Relaxed surfaces of Ag42Rb5 (P-3)

Miller indices refer to the conventional cell with roughly a = 5.0 Å, c = 53.8 Å. A slab's termination, or an adsorbate's site, needn't be the most stable one. Unless it was free, the lattice is the bulk crystal's, which may come from another functional.

A (0001) slab (42 Ag and 5 Rb atoms), relaxed in r2SCAN+rVV10 with the first 41 atoms held:
47
Lattice="4.9704 0 0 -2.4852 4.3045 0 0 0 65.2649" pbc="T T F"
Ag -0.826 1.438 13.352
Ag 1.653 2.87 13.352
Ag -0.826 4.301 13.352
Ag 0 0 15.707
Ag 2.485 1.435 15.707
Ag 0 2.87 15.713
Ag 3.314 0.001 18.076
Ag 0.829 1.434 18.076
Ag 3.313 2.87 18.076
Ag -0.828 1.435 20.44
Ag 1.656 2.87 20.44
Ag -0.828 4.304 20.44
Ag 0 0 22.805
Ag 2.485 1.435 22.805
Ag 0 2.87 22.806
Ag 3.314 0 25.17
Ag 0.828 1.435 25.17
Ag -1.657 2.87 25.17
Ag 1.657 0 27.536
Ag -0.828 1.435 27.536
Ag 1.657 2.87 27.536
Ag 0 0 29.901
Ag 2.485 1.435 29.9
Ag 0 2.87 29.901
Ag 3.313 0 32.266
Ag 0.829 1.435 32.266
Ag 3.313 2.869 32.266
Ag -0.828 1.435 34.63
Ag 1.656 2.87 34.63
Ag -0.829 4.304 34.63
Ag 0 0 36.999
Ag 2.485 1.435 36.993
Ag 0 2.87 36.999
Ag 3.312 0.004 39.354
Ag 0.833 1.435 39.354
Ag 3.311 2.866 39.354
Ag -0.81 1.435 41.734
Ag 1.648 2.885 41.734
Ag -0.837 4.289 41.734
Rb 2.485 1.435 44.756
Rb 0 2.87 49.058
Rb 0 2.87 8
Ag 3.324 0.018 10.98
Ag 0.839 1.417 10.98
Ag 3.293 2.87 10.98
Rb 0 0 53.207
Rb 2.485 1.435 57.32

A (10-11) slab (126 Ag and 15 Rb atoms), relaxed in r2SCAN+rVV10 with the first 64 atoms held:
141
Lattice="4.9704 0 0 2.4852 53.8389 0 0 0 30.0588" pbc="T T F"
Rb 4.97 34.692 12.241
Ag 5.799 51.972 12.187
Rb 2.485 17.771 12.323
Ag 1.657 0.49 12.377
Ag 3.296 37.704 12.483
Ag 4.97 2.848 12.565
Ag 6.623 40.077 12.673
Ag 3.313 5.206 12.754
Ag 1.657 7.562 12.944
Ag 4.97 42.43 12.861
Ag 4.97 9.923 13.133
Ag 3.313 44.785 13.05
Ag 6.627 47.142 13.239
Ag 3.312 12.271 13.318
Rb 2.485 30.289 13.327
Ag 4.97 49.501 13.429
Ag 1.648 14.642 13.527
Ag 3.313 51.857 13.618
Ag 4.142 0.376 13.806
Ag 5.808 37.588 13.928
Ag 2.485 2.733 13.996
Ag 4.144 39.962 14.099
Ag 0.828 5.091 14.185
Ag 2.485 42.309 14.291
Ag 4.142 7.448 14.373
Rb 4.97 26.059 14.427
Ag 5.799 44.67 14.481
Ag 2.485 9.809 14.563
Ag 4.142 47.027 14.669
Ag 0.826 12.156 14.755
Ag 4.133 14.53 14.926
Ag 2.485 49.385 14.859
Ag 5.799 51.742 15.048
Ag 1.657 0.261 15.237
Ag 3.322 37.476 15.327
Ag 4.97 2.617 15.426
Rb 2.485 21.829 15.527
Ag 6.629 39.847 15.537
Ag 3.314 4.976 15.615
Ag 4.97 42.195 15.721
Ag 1.658 7.333 15.804
Ag 3.314 44.556 15.91
Ag 4.97 9.688 15.993
Ag 6.627 46.912 16.1
Ag 3.318 12.042 16.182
Ag 4.97 49.27 16.289
Ag 1.675 14.414 16.372
Rb 2.485 34.348 16.531
Ag 3.314 51.628 16.478
Rb 4.97 17.426 16.614
Ag 4.142 0.146 16.667
Ag 5.781 37.36 16.773
Ag 2.485 2.504 16.856
Ag 0.828 4.862 17.045
Ag 4.138 39.732 16.963
Ag 4.142 7.218 17.235
Ag 2.485 42.086 17.152
Ag 5.798 44.441 17.341
Ag 2.485 9.579 17.424
Ag 4.142 46.798 17.53
Ag 0.826 11.927 17.608
Rb 4.97 29.945 17.618
Ag 2.485 49.156 17.719
Ag 4.133 14.298 17.818
Rb 3.196 35.912 7.16
Ag 5.72 38.178 8.392
Ag 4.076 40.479 8.438
Ag 2.461 42.847 8.616
Rb 5.204 31.181 8.832
Ag 5.772 45.177 8.81
Ag 4.127 47.519 9.003
Ag 2.475 49.862 9.189
Ag 5.793 52.207 9.376
Ag 1.659 0.717 9.565
Ag 3.252 38.047 9.712
Ag 4.976 3.062 9.753
Ag 6.593 40.412 9.781
Ag 3.324 5.406 9.941
Ag 4.941 42.72 9.938
Rb 2.571 26.692 10.013
Ag 1.679 7.748 10.127
Ag 3.294 45.065 10.139
Ag 4.995 10.077 10.307
Ag 6.613 47.406 10.33
Ag 3.38 12.422 10.499
Ag 4.963 49.753 10.519
Ag 3.31 52.1 10.701
Ag 1.709 14.663 10.762
Ag 4.143 0.61 10.891
Ag 2.489 2.957 11.084
Rb 5.007 22.345 11.135
Ag 5.778 37.853 11.118
Ag 0.837 5.307 11.271
Ag 4.135 40.252 11.266
Ag 2.472 42.582 11.439
Ag 4.156 7.651 11.461
Ag 2.509 9.995 11.639
Ag 5.788 44.921 11.625
Ag 4.134 47.27 11.817
Ag 0.854 12.301 11.851
Ag 2.483 49.625 12.003
Ag 4.196 14.692 12.076
Ag 5.8 51.51 17.903
Ag 1.662 0.021 18.091
Ag 3.275 37.338 18.199
Ag 4.977 2.371 18.28
Ag 6.607 39.68 18.447
Ag 3.324 4.724 18.465
Ag 4.954 41.999 18.641
Ag 1.671 7.073 18.658
Ag 4.983 9.411 18.841
Rb 2.505 25.733 18.795
Ag 3.304 44.346 18.824
Ag 3.32 11.754 19.021
Ag 6.622 46.691 19.014
Ag 1.657 14.171 19.168
Ag 4.97 49.038 19.2
Ag 3.317 51.385 19.392
Ag 5.746 37.279 19.5
Ag 6.638 53.731 19.581
Ag 2.5 2.236 19.762
Ag 4.101 39.574 19.79
Rb 5.025 21.443 19.872
Ag 0.85 4.579 19.952
Ag 2.468 41.917 19.973
Ag 4.171 6.915 20.142
Ag 5.782 44.244 20.157
Ag 2.525 9.251 20.337
Ag 4.136 46.59 20.342
Ag 0.869 11.555 20.478
Ag 2.484 48.931 20.532
Ag 4.217 13.933 20.63
Ag 5.801 51.277 20.716
Rb 2.639 16.985 20.889
Ag 4.155 53.622 20.905
Ag 4.989 2.126 21.095
Ag 3.337 4.462 21.281
Ag 1.694 6.799 21.475
Ag 5.011 9.123 21.663
Ag 3.395 11.464 21.838
Ag 1.729 13.723 21.908

A (10-12) slab (126 Ag and 15 Rb atoms), relaxed in r2SCAN+rVV10 with the first 87 atoms held:
141
Lattice="4.9704 0 0 0 54.3527 0 0 0 32.0756" pbc="T T F"
Ag 0.838 36.663 12.2
Ag 2.485 1.457 12.35
Ag 1.656 46.242 12.268
Ag 3.318 11.019 12.43
Rb 2.485 20.827 12.55
Ag 4.144 39.017 12.558
Ag 0 48.578 12.643
Ag 0.828 3.793 12.724
Ag 1.675 13.369 12.807
Ag 2.485 41.341 12.935
Ag 3.313 50.912 13.017
Ag 4.142 6.127 13.099
Rb 0 16.353 13.286
Ag 0.829 43.68 13.311
Ag 1.657 53.248 13.391
Ag 2.485 8.466 13.474
Ag 3.322 36.441 13.586
Ag 4.142 46.014 13.684
Ag 0 1.23 13.766
Ag 0.826 10.792 13.843
Ag 1.659 38.788 13.982
Ag 3.313 3.566 14.141
Ag 2.485 48.35 14.059
Ag 4.133 13.139 14.239
Ag 0 41.114 14.352
Ag 0.828 50.685 14.434
Ag 1.656 5.9 14.515
Rb 2.485 33.227 14.54
Ag 3.314 43.453 14.726
Ag 4.142 53.02 14.808
Ag 0 8.239 14.891
Ag 0.81 36.211 15.018
Ag 1.657 45.787 15.102
Ag 2.485 1.002 15.183
Ag 3.311 10.564 15.267
Rb 0 28.753 15.275
Ag 4.138 38.561 15.395
Ag 0 48.123 15.476
Ag 0.829 3.338 15.558
Ag 1.648 12.917 15.625
Ag 2.485 40.893 15.769
Ag 4.143 5.673 15.932
Ag 3.314 50.458 15.85
Rb 2.485 24.449 16.038
Ag 0.828 43.225 16.144
Ag 1.657 52.793 16.225
Ag 2.485 8.005 16.306
Ag 3.323 35.982 16.45
Ag 4.142 45.56 16.518
Ag 0 0.776 16.6
Ag 0.833 10.337 16.68
Rb 0 20.145 16.801
Ag 1.659 38.335 16.808
Ag 2.485 47.896 16.893
Ag 3.313 3.111 16.974
Ag 4.16 12.687 17.057
Ag 0 40.659 17.185
Ag 1.657 5.446 17.35
Ag 0.828 50.231 17.267
Rb 2.485 15.671 17.536
Ag 3.314 42.998 17.561
Ag 4.142 52.566 17.642
Ag 0 7.784 17.724
Ag 0.837 35.759 17.836
Ag 1.657 45.333 17.934
Ag 2.485 0.549 18.016
Ag 3.312 10.11 18.093
Ag 4.144 38.106 18.232
Ag 0 47.668 18.309
Ag 0.828 2.884 18.391
Ag 1.648 12.457 18.49
Ag 2.485 40.432 18.602
Ag 3.314 50.003 18.684
Ag 4.142 5.218 18.765
Rb 0 32.546 18.79
Ag 0.829 42.771 18.976
Ag 2.485 7.557 19.141
Ag 1.657 52.339 19.059
Ag 3.296 35.53 19.269
Ag 0 0.32 19.433
Ag 4.142 45.105 19.352
Ag 0.826 9.882 19.517
Rb 2.485 28.071 19.525
Ag 1.653 37.88 19.645
Ag 2.485 47.441 19.726
Ag 3.314 2.657 19.808
Ag 4.133 12.235 19.875
Ag 3.243 37.474 8.156
Ag 1.609 39.798 8.374
Ag 4.939 42.11 8.74
Ag 3.286 44.416 9.11
Ag 0.777 37.288 9.414
Ag 1.641 46.735 9.487
Ag 4.108 39.584 9.711
Ag 4.958 49.054 9.86
Rb 0.2 34.024 9.986
Ag 2.457 41.883 10.055
Ag 3.301 51.378 10.237
Ag 0.808 44.195 10.427
Ag 1.657 53.716 10.616
Ag 3.283 36.886 10.829
Ag 4.13 46.514 10.801
Ag 0.001 1.691 11
Rb 2.558 29.526 10.976
Ag 1.653 39.307 11.177
Ag 2.476 48.834 11.179
Ag 3.309 4.013 11.381
Ag 4.957 41.614 11.53
Ag 0.822 51.163 11.548
Rb 0.028 25.148 11.722
Ag 1.659 6.346 11.756
Ag 3.306 43.93 11.898
Ag 4.142 53.492 11.919
Ag 4.964 8.676 12.126
Ag 0.007 40.223 19.95
Ag 1.665 4.968 20.178
Ag 0.829 49.759 20.156
Ag 3.312 42.552 20.319
Rb 4.942 23.75 20.353
Ag 0.013 7.284 20.546
Ag 4.149 52.088 20.528
Ag 1.661 44.885 20.694
Ag 2.495 0.064 20.896
Ag 3.318 9.592 20.899
Rb 2.413 19.372 21.1
Ag 4.97 47.207 21.075
Ag 1.688 12.012 21.247
Ag 0.841 2.384 21.275
Ag 3.314 49.535 21.459
Ag 4.163 4.703 21.648
Ag 1.669 51.873 21.839
Ag 2.514 7.016 22.021
Rb 4.77 14.875 22.09
Ag 0.013 54.197 22.215
Ag 0.863 9.314 22.365
Ag 3.329 2.163 22.588
Ag 4.193 11.611 22.661
Ag 1.685 4.483 22.966
Ag 0.031 6.789 23.336
Ag 3.361 9.101 23.702
Ag 1.728 11.424 23.92

A (01-12) slab (126 Ag and 15 Rb atoms), relaxed in r2SCAN+rVV10 with the first 88 atoms held:
141
Lattice="4.9704 0 0 0 54.3527 0 0 0 32.1061" pbc="T T F"
Ag 1.648 16.093 12.2
Ag 0.828 6.52 12.298
Ag 0 51.304 12.38
Ag 4.138 41.743 12.461
Ag 3.311 13.746 12.596
Ag 2.485 4.185 12.673
Ag 0.81 39.393 12.838
Ag 1.657 48.969 12.754
Ag 4.142 1.849 13.048
Ag 0 11.421 12.966
Ag 3.314 46.634 13.13
Rb 2.485 19.307 13.154
Rb 0 27.858 13.235
Ag 1.656 9.082 13.34
Rb 2.485 36.409 13.316
Ag 0.829 53.867 13.422
Ag 0 44.295 13.505
Ag 4.16 16.323 13.632
Ag 3.313 6.747 13.716
Ag 2.485 51.532 13.797
Ag 1.659 41.97 13.874
Ag 0.833 13.973 14.009
Ag 0 4.412 14.09
Ag 4.142 49.196 14.172
Ag 3.323 39.623 14.27
Ag 2.485 11.642 14.383
Ag 1.657 2.077 14.464
Ag 0.829 46.861 14.545
Ag 4.143 9.309 14.757
Ag 3.313 54.094 14.839
Ag 2.485 44.523 14.921
Ag 0.829 6.975 15.132
Ag 1.648 16.553 15.065
Ag 0 51.76 15.214
Rb 2.485 24.009 15.306
Ag 4.144 42.198 15.298
Ag 3.312 14.2 15.422
Rb 0 32.389 15.415
Ag 2.485 4.638 15.507
Ag 1.656 49.423 15.588
Ag 0.837 39.845 15.656
Ag 0 11.875 15.799
Ag 4.142 2.304 15.881
Ag 3.313 47.089 15.963
Ag 1.657 9.537 16.175
Ag 0 44.756 16.337
Ag 0.828 54.321 16.256
Ag 3.313 7.202 16.548
Ag 4.133 16.775 16.45
Ag 2.485 51.986 16.63
Ag 1.653 42.425 16.711
Ag 0.826 14.428 16.846
Ag 0 4.866 16.923
Ag 4.142 49.651 17.005
Ag 3.296 40.075 17.088
Ag 2.485 12.103 17.216
Ag 1.657 2.531 17.298
Rb 0 19.989 17.404
Ag 0.829 47.316 17.38
Rb 2.485 28.54 17.485
Ag 4.142 9.764 17.59
Rb 0 37.091 17.567
Ag 3.314 0.196 17.672
Ag 2.485 44.977 17.755
Ag 1.675 17.005 17.882
Ag 0.828 7.429 17.966
Ag 0 52.213 18.047
Ag 4.144 42.652 18.124
Ag 2.485 5.094 18.34
Ag 3.318 14.655 18.259
Ag 1.657 49.878 18.422
Ag 0.838 40.305 18.52
Ag 0 12.323 18.633
Ag 4.142 2.758 18.714
Ag 3.314 47.543 18.796
Ag 1.658 9.991 19.007
Ag 0.828 0.423 19.089
Ag 0 45.205 19.171
Ag 4.133 17.235 19.315
Ag 3.314 7.656 19.382
Ag 1.659 42.88 19.548
Ag 2.485 52.442 19.464
Rb 0 24.691 19.556
Ag 0.826 14.882 19.673
Rb 2.485 33.071 19.665
Ag 0 5.32 19.757
Ag 4.142 50.105 19.838
Ag 3.322 40.527 19.906
Ag 4.217 15.225 8.172
Ag 0.904 12.964 8.415
Ag 2.524 10.645 8.772
Rb 0.299 18.55 8.953
Ag 4.174 8.339 9.141
Ag 1.733 15.508 9.429
Ag 0.847 6.023 9.518
Ag 3.354 13.162 9.761
Ag 2.5 3.704 9.892
Ag 0.036 10.873 10.084
Ag 4.155 1.382 10.268
Ag 1.681 8.562 10.459
Ag 0.829 53.397 10.647
Ag 3.328 6.246 10.832
Ag 4.141 15.88 10.863
Rb 4.874 23.296 10.921
Ag 2.485 51.07 11.031
Ag 0.011 3.925 11.211
Ag 0.831 13.467 11.201
Rb 2.485 31.753 11.15
Ag 4.147 48.748 11.412
Ag 1.664 1.597 11.578
Ag 2.496 11.147 11.564
Ag 0.827 46.416 11.787
Ag 4.151 8.833 11.929
Ag 3.314 53.622 11.95
Ag 2.492 44.086 12.157
Ag 2.479 12.544 19.978
Ag 1.657 3.002 20.187
Ag 0.821 47.792 20.208
Ag 4.143 10.209 20.351
Ag 3.307 0.674 20.559
Ag 2.473 45.476 20.576
Ag 0.824 7.876 20.725
Ag 4.141 43.164 20.929
Ag 4.961 52.697 20.927
Ag 2.486 5.555 21.106
Ag 0.802 40.724 21.278
Ag 1.644 50.377 21.306
Ag 4.142 3.225 21.49
Ag 3.293 48.058 21.679
Rb 0 29.139 21.758
Ag 0.816 0.889 21.869
Rb 2.865 37.875 22.096
Ag 4.942 45.744 22.05
Ag 2.472 52.917 22.246
Ag 1.622 43.444 22.394
Ag 4.126 50.598 22.619
Ag 3.258 41.15 22.691
Ag 0.8 48.277 22.996
Ag 2.454 45.971 23.365
Ag 4.094 43.659 23.73
Ag 0.754 41.332 23.945

A (01-11) slab (126 Ag and 15 Rb atoms), relaxed in r2SCAN+rVV10 with the first 60 atoms held:
141
Lattice="4.9704 0 0 -2.4852 53.8389 0 0 0 29.8012" pbc="T T F"
Ag 1.648 15.789 12.241
Ag 0 50.647 12.339
Rb 2.485 31.436 12.441
Ag 3.311 13.418 12.45
Ag 1.657 48.289 12.529
Ag 0 11.071 12.635
Ag -1.657 45.932 12.717
Ag 1.656 8.71 12.824
Ag 0 43.572 12.907
Ag 3.313 6.353 13.014
Ag 1.659 41.224 13.099
Ag 0 3.995 13.202
Ag -1.648 38.85 13.27
Ag 1.657 1.638 13.391
Rb 2.485 18.918 13.445
Ag 0.828 53.119 13.58
Ag 4.16 15.905 13.686
Ag 2.485 50.763 13.77
Ag 0.833 13.533 13.877
Ag -0.829 48.404 13.959
Ag 2.485 11.179 14.066
Ag 0.828 46.047 14.148
Rb 0 27.436 14.201
Ag 4.143 8.824 14.254
Ag 2.485 43.692 14.337
Ag 0.829 6.468 14.444
Ag -0.833 41.338 14.525
Ag 2.485 4.109 14.633
Ag 0.81 38.966 14.716
Ag 4.142 1.752 14.822
Rb 2.485 35.954 14.957
Ag -1.657 53.234 15.011
Ag 1.648 16.021 15.132
Ag 0 50.876 15.2
Ag 3.312 13.647 15.303
Ag 1.657 48.518 15.389
Ag 0 11.3 15.495
Ag -1.656 46.162 15.579
Ag 1.657 8.939 15.685
Ag 0 43.8 15.767
Ag 3.313 6.582 15.873
Rb 2.485 23.435 15.961
Ag 1.659 41.453 15.952
Ag 0 4.225 16.063
Ag -1.648 39.082 16.161
Ag 1.657 1.867 16.252
Ag 0.829 53.348 16.441
Ag 4.133 16.134 16.531
Ag 2.485 50.991 16.63
Ag 0.826 13.763 16.741
Rb 0 31.78 16.732
Ag -0.828 48.633 16.82
Ag 2.485 11.415 16.926
Ag 0.829 46.276 17.008
Ag 4.142 9.054 17.114
Ag 2.485 43.916 17.198
Ag 0.828 6.697 17.304
Ag -0.826 41.568 17.39
Ag 2.485 4.339 17.493
Ag 0.837 39.194 17.56
Ag 0.907 12.96 8.221
Ag 4.218 15.229 8.155
Ag 2.526 10.619 8.396
Ag 4.179 8.293 8.584
Ag 0.852 5.955 8.778
Ag 2.503 3.617 8.965
Ag 4.155 1.275 9.154
Rb 0.256 18.485 9.175
Ag -1.653 52.767 9.342
Ag 1.734 15.422 9.43
Ag 0 50.421 9.527
Ag 3.355 13.052 9.579
Ag 0.039 10.745 9.722
Ag 1.653 48.076 9.717
Rb 2.418 27.334 9.813
Ag 1.685 8.409 9.917
Ag -1.673 45.731 9.903
Rb 0.735 36.142 9.978
Ag 3.335 6.072 10.106
Ag -0.011 43.401 10.081
Ag 0.015 3.728 10.297
Ag 1.609 41.039 10.269
Ag 1.667 1.384 10.479
Ag -1.705 38.751 10.539
Ag 0.833 52.875 10.666
Ag 4.142 15.677 10.891
Ag 2.486 50.529 10.858
Ag 0.833 13.248 11.038
Ag -0.832 48.178 11.045
Ag 2.498 10.904 11.217
Ag 0.82 45.832 11.235
Ag 4.157 8.565 11.4
Rb -0.07 23.147 11.438
Ag 2.469 43.481 11.412
Ag 0.839 6.216 11.593
Ag -0.849 41.172 11.605
Ag 2.492 3.862 11.779
Ag 0.798 38.826 11.894
Ag 4.147 1.511 11.968
Ag -1.655 53 12.157
Ag 4.141 1.984 17.676
Rb 0.156 19.214 17.801
Ag -1.661 53.472 17.865
Ag 1.719 16.155 17.988
Ag -0.005 51.121 18.053
Ag 3.344 13.78 18.211
Ag 1.647 48.766 18.24
Ag 0.027 11.478 18.421
Ag -1.669 46.419 18.433
Ag 1.672 9.138 18.598
Ag -0.015 44.079 18.618
Rb 2.297 27.664 18.674
Ag 3.323 6.797 18.788
Ag 1.651 41.749 18.789
Ag -1.688 39.312 18.944
Ag 0.004 4.45 18.974
Ag 1.657 2.104 19.167
Ag 4.2 16.14 19.301
Ag 0.821 53.596 19.353
Ag 2.474 51.25 19.537
Ag 0.898 13.898 19.566
Rb 0.175 36.363 19.55
Ag -0.846 48.908 19.728
Ag 2.513 11.558 19.755
Ag 4.167 9.234 19.934
Ag 0.805 46.568 19.916
Ag 0.839 6.895 20.119
Ag 2.455 44.231 20.11
Ag 2.491 4.554 20.307
Ag -0.864 41.911 20.273
Rb -0.157 23.555 20.35
Ag 0.775 39.593 20.386
Ag 4.142 2.21 20.491
Ag -1.666 53.704 20.678
Ag -0.013 51.36 20.869
Rb 2.668 31.947 21.098
Ag 1.638 49.023 21.054
Ag -1.686 46.682 21.25
Ag -0.032 44.355 21.437
Ag 1.606 42.018 21.62
Ag -1.729 39.686 21.657

A (10-10) slab (126 Ag and 15 Rb atoms), relaxed in r2SCAN+rVV10 with the first 47 atoms held:
141
Lattice="4.9704 0 0 0 53.6665 0 0 0 27.41" pbc="T T F"
Ag 4.142 1.183 12.27
Ag 2.485 3.548 12.27
Ag 0.828 5.913 12.27
Ag 4.142 8.277 12.271
Ag 2.485 10.646 12.27
Ag 0.826 13.001 12.267
Ag 4.133 15.381 12.286
Rb 2.485 26.833 12.27
Ag 0.837 38.286 12.255
Ag 4.144 40.666 12.274
Ag 2.485 43.021 12.27
Ag 0.829 45.389 12.27
Ag 4.142 47.754 12.271
Ag 2.485 50.119 12.27
Ag 0.829 52.484 12.27
Ag 1.657 1.183 13.705
Ag 0 3.548 13.705
Ag 3.313 5.913 13.706
Ag 1.656 8.277 13.705
Ag 0 10.646 13.705
Ag 3.311 13.001 13.709
Ag 1.648 15.381 13.69
Rb 0 22.705 13.705
Rb 0 35.263 13.705
Ag 3.296 38.286 13.705
Ag 1.653 40.666 13.705
Ag 0 43.027 13.705
Ag 3.313 45.389 13.705
Ag 1.656 47.754 13.705
Ag 0 50.12 13.705
Ag 3.313 52.484 13.705
Ag 4.142 1.183 15.14
Ag 2.485 3.547 15.14
Ag 0.829 5.913 15.14
Ag 4.143 8.277 15.14
Ag 2.485 10.64 15.14
Ag 0.833 13.001 15.14
Ag 4.16 15.381 15.14
Rb 2.485 18.403 15.14
Rb 2.485 30.962 15.14
Ag 4.144 40.666 15.136
Ag 2.485 43.02 15.14
Ag 0.829 45.389 15.141
Ag 4.142 47.754 15.14
Ag 2.485 50.119 15.14
Ag 0.828 52.484 15.14
Ag 0.838 38.286 15.156
Rb 4.938 27.064 7.895
Ag 1.661 1.178 8.016
Ag 0.01 3.527 8.014
Ag 3.329 5.869 8.016
Ag 1.685 8.217 8.009
Ag 0.031 10.55 8.009
Ag 3.363 12.892 8.014
Ag 1.577 40.785 8.021
Ag 4.931 43.132 8.007
Ag 3.279 45.463 8.009
Ag 1.636 47.806 8.015
Ag 4.956 50.148 8.014
Ag 3.307 52.496 8.015
Ag 3.244 38.532 8.13
Ag 1.73 15.222 8.165
Rb 2.412 22.849 9.242
Ag 4.145 1.178 9.347
Ag 0.843 5.877 9.349
Ag 4.164 8.223 9.348
Ag 2.514 10.566 9.342
Ag 2.447 43.111 9.34
Ag 0.802 45.455 9.348
Ag 0.823 52.494 9.345
Ag 2.493 3.528 9.352
Ag 0.864 12.892 9.365
Ag 4.196 15.208 9.437
Rb 2.337 35.361 9.362
Ag 0.755 38.42 9.422
Ag 4.103 40.804 9.384
Ag 4.123 47.797 9.35
Ag 2.474 50.146 9.352
Rb 4.748 18.357 10.531
Rb 4.918 30.998 10.713
Ag 1.659 1.178 10.841
Ag 0.003 3.535 10.841
Ag 3.322 5.896 10.843
Ag 1.669 8.25 10.838
Ag 0.014 10.598 10.841
Ag 4.958 43.074 10.844
Ag 3.3 45.418 10.84
Ag 1.648 47.774 10.844
Ag 4.966 50.134 10.84
Ag 3.311 52.49 10.841
Ag 3.318 12.934 10.858
Ag 1.687 15.38 10.898
Ag 3.314 38.299 10.897
Ag 1.652 40.723 10.852
Ag 1.677 15.344 16.514
Ag 3.313 38.29 16.513
Ag 1.657 1.181 16.569
Ag 0.002 3.539 16.57
Ag 3.321 5.901 16.568
Ag 1.668 8.256 16.572
Ag 0.013 10.602 16.571
Ag 3.321 12.937 16.555
Ag 1.653 40.72 16.557
Ag 4.959 43.072 16.567
Ag 3.3 45.418 16.571
Ag 1.647 47.774 16.567
Ag 4.965 50.134 16.57
Ag 3.31 52.492 16.569
Rb 4.884 26.672 16.791
Ag 4.205 15.254 17.93
Ag 0.758 38.415 17.986
Ag 4.104 40.797 18.025
Ag 4.143 1.182 18.065
Ag 2.491 3.532 18.059
Ag 0.841 5.885 18.062
Ag 4.161 8.233 18.064
Ag 2.514 10.584 18.078
Ag 0.864 12.897 18.051
Rb 2.315 35.329 18.064
Ag 2.448 43.107 18.069
Ag 0.802 45.453 18.062
Ag 4.123 47.796 18.06
Ag 2.474 50.147 18.058
Ag 0.822 52.496 18.064
Rb 2.277 22.306 18.242
Ag 1.739 15.238 19.256
Ag 3.246 38.523 19.278
Ag 1.659 1.183 19.395
Ag 0.007 3.532 19.395
Ag 3.326 5.879 19.393
Ag 1.683 8.226 19.399
Ag 0.024 10.564 19.406
Ag 3.38 12.935 19.394
Ag 1.579 40.779 19.387
Ag 4.932 43.127 19.401
Ag 3.279 45.461 19.399
Ag 1.636 47.805 19.394
Ag 4.956 50.15 19.395
Ag 3.305 52.497 19.395
Rb 4.915 30.866 19.458
Rb 4.278 17.705 20.155
